Relaxed structures from a DFT study of Ta on Al's site at the coherent twin boundary on (111) in Al (Fm-3m)

They can include metastable forms, forms that only their symmetry keeps from distorting, and reference structures, such as a clean host or a free molecule. Many lattices were held, and may come from another functional. Learned potentials proposed many of the starting structures, and made any amorphous part.

A periodic cell with the fault and a point defect at one site (191 Al and 1 Ta atoms), relaxed in r2SCAN:
192
Lattice="8.4618 -4.8854 0 0 9.7708 0 0 0 36.9409" pbc="T T T"
Al 5.641 -3.257 2.25
Al 0 6.514 2.25
Al 1.409 -0.812 2.258
Al 4.232 -0.812 2.258
Al 7.054 -0.816 2.256
Al 0.001 1.626 2.258
Al 2.821 1.628 2.279
Al 5.64 1.626 2.258
Al 1.413 4.071 2.258
Al 4.228 4.071 2.258
Al 7.049 4.07 2.256
Al 2.821 6.517 2.256
Al 2.821 -1.621 4.555
Al 5.652 -1.633 4.556
Al 1.405 0.811 4.586
Al 4.236 0.811 4.586
Al 7.061 0.807 4.556
Al 0.007 3.253 4.555
Al 2.821 3.263 4.586
Al 5.634 3.253 4.555
Al 8.451 3.253 4.556
Al 1.412 5.711 4.556
Al 4.229 5.711 4.556
Al 7.042 5.693 4.556
Al 5.686 -0.026 6.849
Al 2.821 4.937 6.849
Al 8.417 4.86 6.849
Al 7.075 -2.464 6.865
Al 4.238 -2.412 6.865
Al 2.821 0.01 6.893
Al 1.419 2.438 6.893
Al 4.223 2.438 6.893
Al 7.028 2.421 6.865
Al 0.03 4.876 6.865
Al 5.611 4.876 6.865
Al 1.403 7.359 6.865
Al 5.641 -3.257 9.192
Al 1.398 -0.798 9.192
Al 4.243 -0.798 9.192
Al 7.053 -0.815 9.192
Al 0.008 1.609 9.192
Ta 2.821 1.628 9.192
Al 5.633 1.609 9.192
Al 1.431 4.074 9.192
Al 4.21 4.074 9.192
Al 7.05 4.07 9.192
Al 0 6.514 9.192
Al 2.821 6.516 9.192
Al 7.075 -2.464 11.518
Al 4.238 -2.412 11.518
Al 2.821 0.01 11.491
Al 5.686 -0.026 11.534
Al 1.419 2.438 11.491
Al 4.223 2.438 11.491
Al 7.028 2.421 11.518
Al 0.03 4.876 11.518
Al 2.821 4.937 11.534
Al 5.611 4.876 11.518
Al 8.417 4.86 11.534
Al 1.403 7.359 11.518
Al 2.821 -1.621 13.828
Al 5.652 -1.633 13.827
Al 1.405 0.811 13.797
Al 4.236 0.811 13.797
Al 7.061 0.807 13.827
Al 0.007 3.253 13.828
Al 2.821 3.263 13.797
Al 5.634 3.253 13.828
Al 8.451 3.253 13.827
Al 1.412 5.711 13.827
Al 4.229 5.711 13.827
Al 7.042 5.693 13.827
Al 5.641 -3.257 16.134
Al 1.409 -0.812 16.125
Al 4.232 -0.812 16.125
Al 7.054 -0.816 16.128
Al 0.001 1.626 16.125
Al 2.821 1.628 16.104
Al 5.64 1.626 16.125
Al 1.413 4.071 16.125
Al 4.228 4.071 16.125
Al 7.049 4.07 16.128
Al 0 6.514 16.134
Al 2.821 6.517 16.128
Al 4.232 -2.443 18.433
Al 7.051 -2.443 18.433
Al -0.001 0 18.436
Al 2.821 0 18.429
Al 5.642 0 18.436
Al 1.41 2.443 18.429
Al 4.231 2.443 18.429
Al 7.052 2.442 18.433
Al 0 4.886 18.433
Al 2.821 4.886 18.436
Al 5.641 4.886 18.433
Al 1.41 7.328 18.433
Al 7.051 -4.071 20.734
Al 2.821 -1.629 20.733
Al 5.641 -1.629 20.734
Al 1.41 0.814 20.736
Al 4.232 0.814 20.736
Al 7.052 0.814 20.734
Al 0 3.257 20.733
Al 2.821 3.258 20.736
Al 5.642 3.257 20.733
Al 1.41 5.7 20.734
Al 4.231 5.7 20.734
Al 0 8.142 20.734
Al 5.641 -3.257 23.042
Al 8.46 -3.256 23.04
Al 4.231 -0.816 23.04
Al 7.052 -0.814 23.04
Al 2.821 1.628 23.042
Al 5.643 1.629 23.04
Al 1.409 4.073 23.04
Al 4.232 4.073 23.04
Al 7.051 4.071 23.04
Al 0 6.514 23.042
Al 2.821 6.514 23.04
Al 1.41 8.955 23.04
Al 4.231 -2.443 25.341
Al 7.051 -2.443 25.341
Al 2.821 -0.002 25.341
Al 5.642 -0.001 25.34
Al 1.409 2.443 25.341
Al 4.232 2.443 25.341
Al 7.052 2.443 25.341
Al 0 4.886 25.341
Al 2.821 4.887 25.34
Al 5.641 4.886 25.341
Al 8.461 4.885 25.34
Al 1.41 7.328 25.341
Al 7.051 -4.071 27.662
Al 5.641 -1.629 27.662
Al 8.46 -1.627 27.662
Al 1.409 0.814 27.662
Al 4.232 0.814 27.662
Al 7.052 0.815 27.662
Al 2.821 3.258 27.662
Al 5.643 3.258 27.662
Al 1.41 5.7 27.662
Al 4.232 5.7 27.662
Al 0 8.141 27.662
Al 2.821 8.14 27.662
Al 4.231 -2.443 29.983
Al 7.051 -2.443 29.983
Al 2.821 -0.002 29.983
Al 5.642 -0.001 29.984
Al 1.409 2.443 29.983
Al 4.232 2.443 29.983
Al 7.052 2.443 29.983
Al 0 4.886 29.983
Al 2.821 4.887 29.984
Al 5.641 4.886 29.983
Al 8.461 4.885 29.984
Al 1.41 7.328 29.983
Al 5.641 -3.257 32.283
Al 8.46 -3.256 32.284
Al 4.231 -0.816 32.284
Al 7.052 -0.814 32.284
Al 2.821 1.628 32.283
Al 5.643 1.629 32.284
Al 1.409 4.073 32.284
Al 4.232 4.073 32.284
Al 7.051 4.071 32.284
Al 0 6.514 32.283
Al 2.821 6.514 32.284
Al 1.41 8.955 32.284
Al 7.051 -4.071 34.59
Al 2.821 -1.629 34.592
Al 5.641 -1.629 34.59
Al 1.41 0.814 34.588
Al 4.232 0.814 34.588
Al 7.052 0.814 34.59
Al 0 3.257 34.592
Al 2.821 3.258 34.588
Al 5.642 3.257 34.592
Al 1.41 5.7 34.59
Al 4.231 5.7 34.59
Al 0 8.142 34.59
Al 4.232 -2.443 36.891
Al 7.051 -2.443 36.891
Al -0.001 0 36.888
Al 2.821 0 36.895
Al 5.642 0 36.888
Al 1.41 2.443 36.895
Al 4.231 2.443 36.895
Al 7.052 2.442 36.891
Al 0 4.886 36.891
Al 2.821 4.886 36.888
Al 5.641 4.886 36.891
Al 1.41 7.328 36.891

A periodic cell with the fault and a point defect at one site (191 Al and 1 Ta atoms), relaxed in r2SCAN:
192
Lattice="8.4618 -4.8854 0 0 9.7708 0 0 0 36.9409" pbc="T T T"
Al 5.652 -3.263 2.252
Al 1.412 -0.815 2.289
Al 4.239 -0.822 2.252
Al 7.055 -0.803 2.252
Al 0 1.631 2.289
Al 2.81 1.622 2.252
Al 5.63 1.626 2.252
Al 1.407 4.082 2.252
Al 4.223 4.063 2.252
Al 7.05 4.07 2.289
Al 0 6.526 2.252
Al 2.832 6.511 2.252
Al 7.069 -4.081 4.602
Al 2.857 -1.649 4.553
Al 5.668 -1.641 4.562
Al 1.393 0.804 4.602
Al 4.207 0.797 4.562
Al 7.048 0.844 4.562
Al 2.793 3.245 4.562
Al 5.605 3.236 4.553
Al 0 3.299 4.553
Al 1.413 5.729 4.562
Al 4.255 5.682 4.562
Al 0 8.162 4.602
Al 4.234 -2.444 6.858
Al 7.06 -2.445 6.87
Ta 0 0 6.949
Al 2.814 -0.006 6.87
Al 5.641 0 6.863
Al 1.402 2.44 6.87
Al 4.228 2.441 6.858
Al 7.05 2.451 6.87
Al 0 4.889 6.858
Al 2.821 4.885 6.863
Al 5.648 4.88 6.87
Al 1.412 7.337 6.87
Al 5.597 -3.231 9.2
Al 1.417 -0.818 9.211
Al 4.217 -0.801 9.186
Al 7.047 -0.833 9.186
Al 0 1.636 9.211
Al 5.66 1.634 9.186
Al 2.865 1.654 9.2
Al 1.415 4.053 9.186
Al 4.245 4.085 9.186
Al 7.045 4.067 9.211
Al 0 6.463 9.2
Al 2.802 6.519 9.186
Al 4.225 -2.439 11.514
Al 7.045 -2.445 11.507
Al 0 0 11.529
Al 2.822 0.007 11.507
Al 5.641 0 11.507
Al 1.417 2.44 11.507
Al 4.237 2.446 11.514
Al 7.057 2.438 11.507
Al 0 4.879 11.514
Al 2.821 4.885 11.507
Al 5.64 4.892 11.507
Al 1.405 7.324 11.507
Al 7.044 -4.067 13.81
Al 2.819 -1.628 13.817
Al 5.637 -1.625 13.819
Al 1.417 0.818 13.81
Al 4.236 0.816 13.819
Al 7.051 0.809 13.819
Al 0 3.255 13.817
Al 2.825 3.26 13.819
Al 5.642 3.258 13.817
Al 1.411 5.694 13.819
Al 4.226 5.702 13.819
Al 0 8.134 13.81
Al 5.643 -3.258 16.124
Al 1.411 -0.815 16.117
Al 4.229 -0.816 16.125
Al 7.054 -0.815 16.125
Al 0 1.629 16.117
Al 2.819 1.628 16.124
Al 5.64 1.631 16.125
Al 1.408 4.071 16.125
Al 4.232 4.069 16.125
Al 7.051 4.071 16.117
Al 0 6.516 16.124
Al 2.821 6.516 16.125
Al 4.232 -2.443 18.427
Al 7.051 -2.44 18.428
Al 0 0 18.431
Al 2.823 -0.001 18.428
Al 5.641 0 18.429
Al 1.411 2.445 18.428
Al 4.23 2.442 18.427
Al 7.049 2.441 18.428
Al 0 4.886 18.427
Al 2.821 4.885 18.429
Al 5.639 4.884 18.428
Al 1.412 7.326 18.428
Al 7.05 -4.07 20.732
Al 2.822 -1.629 20.731
Al 5.641 -1.628 20.731
Al 1.412 0.815 20.732
Al 4.231 0.814 20.731
Al 7.051 0.814 20.731
Al 0 3.259 20.731
Al 2.821 3.257 20.731
Al 5.64 3.256 20.731
Al 1.411 5.699 20.731
Al 4.231 5.7 20.731
Al 0 8.141 20.732
Al 5.64 -3.256 23.04
Al 1.411 -0.815 23.038
Al 4.231 -0.814 23.039
Al 7.051 -0.814 23.039
Al 0 1.629 23.038
Al 2.821 1.629 23.04
Al 5.641 1.628 23.039
Al 1.41 4.071 23.039
Al 4.231 4.071 23.039
Al 7.051 4.071 23.038
Al 0 6.513 23.04
Al 2.82 6.514 23.039
Al 4.23 -2.442 25.34
Al 7.051 -2.443 25.34
Al 0 0 25.339
Al 2.821 0.001 25.34
Al 5.641 0 25.341
Al 1.411 2.443 25.34
Al 4.232 2.443 25.34
Al 7.052 2.442 25.34
Al 0 4.885 25.34
Al 2.821 4.885 25.341
Al 5.641 4.886 25.34
Al 1.41 7.327 25.34
Al 7.05 -4.07 27.66
Al 2.822 -1.629 27.662
Al 5.641 -1.629 27.661
Al 1.412 0.815 27.66
Al 4.231 0.814 27.661
Al 7.052 0.814 27.661
Al 0 3.258 27.662
Al 2.821 3.257 27.661
Al 5.64 3.256 27.662
Al 1.41 5.7 27.661
Al 4.231 5.7 27.661
Al 0 8.141 27.66
Al 4.232 -2.443 29.984
Al 7.05 -2.442 29.984
Al 0 0 29.983
Al 2.822 0 29.984
Al 5.641 0 29.983
Al 1.411 2.444 29.984
Al 4.23 2.442 29.984
Al 7.051 2.441 29.984
Al 0 4.886 29.984
Al 2.821 4.885 29.983
Al 5.64 4.886 29.984
Al 1.411 7.326 29.984
Al 5.641 -3.257 32.286
Al 1.411 -0.814 32.283
Al 4.231 -0.814 32.285
Al 7.051 -0.814 32.285
Al 0 1.629 32.283
Al 2.821 1.629 32.286
Al 5.641 1.628 32.285
Al 1.41 4.072 32.285
Al 4.23 4.071 32.285
Al 7.051 4.071 32.283
Al 0 6.514 32.286
Al 2.821 6.514 32.285
Al 7.053 -4.072 34.592
Al 2.822 -1.629 34.589
Al 5.642 -1.628 34.589
Al 1.409 0.814 34.592
Al 4.231 0.813 34.589
Al 7.051 0.815 34.589
Al 0 3.259 34.589
Al 2.82 3.257 34.589
Al 5.64 3.256 34.589
Al 1.411 5.7 34.589
Al 4.231 5.699 34.589
Al 0 8.144 34.592
Al 4.235 -2.445 36.893
Al 7.055 -2.442 36.895
Al 0 0 36.918
Al 2.819 -0.003 36.895
Al 5.641 0 36.886
Al 1.407 2.443 36.895
Al 4.227 2.441 36.893
Al 7.049 2.446 36.895
Al 0 4.89 36.893
Al 2.821 4.885 36.886
Al 5.642 4.882 36.895
Al 1.413 7.331 36.895

A periodic cell with the fault and a point defect at one site (191 Al and 1 Ta atoms), relaxed in r2SCAN:
192
Lattice="8.4618 -4.8854 0 0 9.7708 0 0 0 36.9409" pbc="T T T"
Al 4.27 -0.837 2.244
Al 7.013 4.049 2.244
Al 1.41 4.116 2.244
Al 1.41 -0.804 2.269
Al 7.079 -0.824 2.254
Al 0.009 1.623 2.269
Al 2.811 1.623 2.269
Al 5.619 1.609 2.254
Al 8.456 1.658 2.254
Al 4.203 4.061 2.254
Al 2.826 6.543 2.254
Al 5.664 6.495 2.254
Al 7.065 -4.071 4.567
Al 2.814 -1.617 4.567
Al 5.64 -1.628 4.569
Ta 1.41 0.814 4.553
Al 4.217 0.814 4.567
Al 7.051 0.814 4.569
Al 0.007 3.245 4.567
Al 2.814 3.245 4.567
Al 5.643 3.258 4.569
Al 1.41 5.698 4.569
Al 4.231 5.7 4.569
Al 0.007 8.154 4.567
Al 7.015 -2.421 6.887
Al 0.013 0.007 6.856
Al 2.808 0.007 6.856
Al 5.618 0.021 6.878
Al 8.455 -0.03 6.878
Al 1.41 2.428 6.856
Al 4.268 2.464 6.887
Al 7.081 2.452 6.878
Al 2.827 4.855 6.878
Al 5.664 4.906 6.878
Al 1.41 7.286 6.887
Al 4.202 7.338 6.878
Al 8.455 -3.253 9.174
Al 4.221 -0.809 9.207
Al 7.042 -0.807 9.205
Al 2.828 1.633 9.174
Al 5.652 1.633 9.205
Al 8.46 1.617 9.205
Al 1.41 4.06 9.207
Al 4.24 4.079 9.205
Al 7.061 4.077 9.207
Al 2.822 6.502 9.205
Al 5.63 6.518 9.205
Al 1.41 8.948 9.174
Al 4.232 -2.441 11.525
Al 7.053 -2.444 11.525
Al 0.003 0.002 11.506
Al 2.817 0.002 11.506
Al 5.64 -0.001 11.525
Al 1.41 2.439 11.506
Al 4.229 2.442 11.525
Al 7.051 2.444 11.525
Al 0.002 4.885 11.525
Al 2.819 4.885 11.525
Al 5.642 4.884 11.525
Al 1.41 7.33 11.525
Al 2.822 -1.628 13.821
Al 5.643 -1.629 13.822
Al 1.41 0.814 13.819
Al 4.231 0.813 13.821
Al 7.051 0.814 13.824
Al 0.001 3.258 13.821
Al 2.819 3.258 13.821
Al 5.639 3.256 13.822
Al 8.46 3.258 13.821
Al 1.41 5.702 13.822
Al 4.231 5.7 13.824
Al 7.052 5.698 13.821
Al 1.41 -0.813 16.128
Al 4.234 -0.816 16.129
Al 7.053 -0.814 16.128
Al 0.001 1.628 16.128
Al 2.82 1.628 16.128
Al 5.641 1.627 16.128
Al 8.461 1.63 16.128
Al 1.41 4.075 16.129
Al 4.229 4.071 16.128
Al 7.049 4.069 16.129
Al 2.822 6.515 16.128
Al 5.642 6.512 16.128
Al 4.232 -2.443 18.432
Al 7.051 -2.443 18.431
Al 2.822 -0.001 18.43
Al 5.642 0 18.432
Al 1.41 2.445 18.43
Al 4.231 2.443 18.431
Al 7.051 2.442 18.432
Al 0 4.886 18.432
Al 2.82 4.886 18.432
Al 5.641 4.885 18.432
Al 8.46 4.884 18.43
Al 1.41 7.328 18.431
Al 7.051 -4.07 20.734
Al 5.641 -1.628 20.735
Al 8.461 -1.629 20.734
Al 1.41 0.814 20.734
Al 4.231 0.815 20.734
Al 7.051 0.814 20.735
Al 2.822 3.257 20.734
Al 5.642 3.257 20.735
Al 1.41 5.699 20.735
Al 4.231 5.7 20.735
Al 0.001 8.142 20.734
Al 2.82 8.142 20.734
Al 5.642 -3.258 23.039
Al 1.41 -0.813 23.041
Al 4.232 -0.815 23.039
Al 7.053 -0.815 23.039
Al 0.001 1.628 23.041
Al 2.82 1.628 23.041
Al 5.64 1.628 23.039
Al 1.41 4.073 23.039
Al 4.23 4.071 23.039
Al 7.05 4.07 23.039
Al 0 6.515 23.039
Al 2.821 6.515 23.039
Al 4.232 -2.443 25.339
Al 7.052 -2.443 25.339
Al 2.822 -0.001 25.341
Al 5.642 0 25.339
Al 1.41 2.444 25.341
Al 4.231 2.443 25.339
Al 7.051 2.442 25.339
Al 0 4.886 25.339
Al 2.82 4.886 25.339
Al 5.641 4.885 25.339
Al 8.461 4.885 25.341
Al 1.41 7.328 25.339
Al 5.642 -1.629 27.659
Al 8.461 -1.627 27.66
Al 1.41 0.814 27.659
Al 4.233 0.814 27.66
Al 7.051 0.814 27.658
Al 2.822 3.259 27.66
Al 5.64 3.256 27.659
Al 8.461 3.255 27.66
Al 1.41 5.701 27.659
Al 4.231 5.7 27.658
Al 7.049 5.7 27.66
Al 2.822 8.141 27.66
Al 4.231 -2.443 29.979
Al 7.051 -2.442 29.981
Al 2.822 -0.001 29.978
Al 5.642 0 29.979
Al 1.41 2.444 29.978
Al 4.232 2.443 29.981
Al 7.051 2.442 29.979
Al 0 4.886 29.979
Al 2.821 4.886 29.979
Al 5.641 4.885 29.979
Al 8.461 4.885 29.978
Al 1.41 7.327 29.981
Al 1.41 -0.814 32.282
Al 4.232 -0.815 32.276
Al 7.053 -0.814 32.277
Al 0 1.628 32.282
Al 2.82 1.628 32.282
Al 5.641 1.627 32.277
Al 8.461 1.629 32.277
Al 1.41 4.073 32.276
Al 4.23 4.072 32.277
Al 7.05 4.07 32.276
Al 2.822 6.515 32.277
Al 5.641 6.512 32.277
Al 2.823 -1.626 34.586
Al 5.645 -1.63 34.584
Al 1.41 0.814 34.606
Al 4.23 0.811 34.586
Al 7.051 0.814 34.579
Al 0.003 3.258 34.586
Al 2.818 3.258 34.586
Al 5.638 3.255 34.584
Al 8.46 3.259 34.586
Al 1.41 5.703 34.584
Al 4.231 5.7 34.579
Al 7.052 5.697 34.586
Al 4.244 -2.448 36.883
Al 7.059 -2.447 36.88
Al 2.828 -0.004 36.908
Al 5.652 -0.009 36.883
Al 4.223 2.438 36.88
Al 7.038 2.438 36.883
Al 1.41 2.452 36.908
Al 0.002 4.899 36.883
Al 2.818 4.899 36.883
Al 5.63 4.877 36.883
Al 8.454 4.881 36.908
Al 1.41 7.337 36.88

A periodic cell with the fault and a point defect at one site (191 Al and 1 Ta atoms), relaxed in r2SCAN:
192
Lattice="8.4618 -4.8854 0 0 9.7708 0 0 0 36.9409" pbc="T T T"
Al 5.641 -3.257 2.261
Al 1.416 -0.804 2.261
Al 4.225 -0.804 2.261
Al 7.052 -0.815 2.261
Al 0.011 1.629 2.261
Ta 2.821 1.628 2.257
Al 5.63 1.629 2.261
Al 1.416 4.061 2.261
Al 4.225 4.061 2.261
Al 7.05 4.071 2.261
Al 0 6.514 2.261
Al 2.821 6.515 2.261
Al 7.073 -4.051 4.575
Al 5.613 -1.62 4.575
Al 8.423 -1.606 4.584
Al 1.421 0.821 4.556
Al 4.22 0.821 4.556
Al 7.03 0.834 4.575
Al 2.821 3.244 4.556
Al 5.68 3.279 4.584
Al 1.404 5.671 4.575
Al 4.237 5.671 4.575
Al 2.821 8.098 4.584
Al 0.028 8.151 4.575
Al 7.041 -2.433 6.884
Al 0.009 0.005 6.885
Al 2.821 -0.009 6.855
Al 5.632 0.005 6.885
Al 8.448 0.004 6.884
Al 1.403 2.447 6.855
Al 4.239 2.447 6.855
Al 7.062 2.452 6.884
Al 2.821 4.874 6.885
Al 5.655 4.89 6.884
Al 1.413 7.314 6.884
Al 4.228 7.314 6.884
Al 5.641 -3.257 9.206
Al 1.412 -0.816 9.198
Al 4.229 -0.816 9.198
Al 7.05 -0.814 9.201
Al 0 1.631 9.198
Al 2.821 1.628 9.176
Al 5.641 1.631 9.198
Al 1.408 4.07 9.198
Al 4.233 4.07 9.198
Al 7.053 4.072 9.201
Al 0 6.514 9.206
Al 2.821 6.512 9.201
Al 4.231 -2.443 11.524
Al 7.051 -2.442 11.524
Al 0 0 11.522
Al 2.821 0.001 11.518
Al 5.641 0 11.522
Al 1.411 2.442 11.518
Al 4.23 2.442 11.518
Al 7.052 2.443 11.524
Al 0 4.886 11.524
Al 2.821 4.885 11.522
Al 5.642 4.886 11.524
Al 1.41 7.328 11.524
Al 7.052 -4.071 13.822
Al 2.821 -1.629 13.821
Al 5.641 -1.628 13.822
Al 1.41 0.814 13.82
Al 4.231 0.814 13.82
Al 7.051 0.815 13.822
Al 0 3.257 13.821
Al 2.821 3.257 13.82
Al 5.642 3.257 13.821
Al 1.41 5.699 13.822
Al 4.231 5.699 13.822
Al 0.001 8.143 13.822
Al 5.641 -3.257 16.128
Al 8.46 -3.257 16.126
Al 4.232 -0.816 16.126
Al 7.051 -0.814 16.127
Al 2.821 1.628 16.126
Al 5.643 1.629 16.126
Al 1.409 4.073 16.126
Al 4.232 4.073 16.126
Al 7.052 4.071 16.127
Al 0 6.514 16.128
Al 2.821 6.514 16.127
Al 1.41 8.955 16.126
Al 4.23 -2.442 18.429
Al 7.052 -2.443 18.429
Al -0.001 0 18.429
Al 2.821 -0.001 18.429
Al 5.642 0 18.429
Al 1.41 2.443 18.429
Al 4.232 2.443 18.429
Al 7.051 2.443 18.429
Al 0 4.885 18.429
Al 2.821 4.886 18.429
Al 5.641 4.885 18.429
Al 1.411 7.329 18.429
Al 7.052 -4.071 20.732
Al 2.821 -1.629 20.733
Al 5.641 -1.628 20.732
Al 1.411 0.815 20.732
Al 4.23 0.815 20.732
Al 7.051 0.814 20.732
Al 0 3.257 20.733
Al 2.821 3.256 20.732
Al 5.641 3.257 20.733
Al 1.41 5.699 20.732
Al 4.231 5.699 20.732
Al 0.001 8.143 20.732
Al 5.641 -3.257 23.037
Al 1.41 -0.815 23.037
Al 4.231 -0.815 23.037
Al 7.052 -0.814 23.037
Al -0.001 1.628 23.037
Al 2.821 1.628 23.038
Al 5.642 1.628 23.037
Al 1.41 4.072 23.037
Al 4.231 4.072 23.037
Al 7.051 4.071 23.037
Al 0 6.514 23.037
Al 2.821 6.514 23.037
Al 4.231 -2.443 25.337
Al 7.051 -2.442 25.337
Al 2.821 -0.002 25.337
Al 5.642 -0.001 25.339
Al 1.409 2.444 25.337
Al 4.232 2.444 25.337
Al 7.052 2.443 25.337
Al 0 4.885 25.337
Al 2.821 4.887 25.339
Al 5.641 4.885 25.337
Al 8.461 4.885 25.339
Al 1.411 7.328 25.337
Al 7.052 -4.071 27.657
Al 5.641 -1.629 27.657
Al 8.461 -1.628 27.659
Al 1.411 0.815 27.657
Al 4.23 0.815 27.657
Al 7.051 0.815 27.657
Al 2.821 3.256 27.657
Al 5.642 3.257 27.659
Al 1.41 5.699 27.657
Al 4.231 5.699 27.657
Al 0.001 8.142 27.657
Al 2.821 8.141 27.659
Al 4.232 -2.442 29.975
Al 7.052 -2.444 29.975
Al 2.821 -0.001 29.98
Al 5.642 -0.001 29.974
Al 1.41 2.443 29.98
Al 4.231 2.443 29.98
Al 7.051 2.441 29.975
Al 0.001 4.886 29.975
Al 2.821 4.886 29.974
Al 5.64 4.886 29.975
Al 8.461 4.885 29.974
Al 1.409 7.329 29.975
Al 5.641 -3.257 32.272
Al 1.408 -0.813 32.278
Al 4.233 -0.813 32.278
Al 7.055 -0.816 32.277
Al 0 1.626 32.278
Al 2.821 1.628 32.299
Al 5.641 1.626 32.278
Al 1.412 4.073 32.278
Al 4.229 4.073 32.278
Al 7.048 4.069 32.277
Al 0 6.514 32.272
Al 2.821 6.518 32.277
Al 2.821 -1.619 34.577
Al 5.655 -1.633 34.579
Al 1.403 0.81 34.606
Al 4.239 0.81 34.606
Al 7.062 0.805 34.579
Al 0.008 3.252 34.577
Al 2.821 3.266 34.606
Al 5.633 3.252 34.577
Al 8.448 3.252 34.579
Al 1.413 5.714 34.579
Al 4.228 5.714 34.579
Al 7.041 5.69 34.579
Al 7.074 -2.461 36.889
Al 4.236 -2.414 36.889
Al 2.821 0.01 36.906
Al 5.68 -0.022 36.879
Al 1.419 2.438 36.906
Al 4.222 2.438 36.906
Al 7.029 2.424 36.889
Al 0.027 4.875 36.889
Al 2.821 4.93 36.879
Al 5.614 4.875 36.889
Al 8.423 4.863 36.879
Al 1.405 7.357 36.889
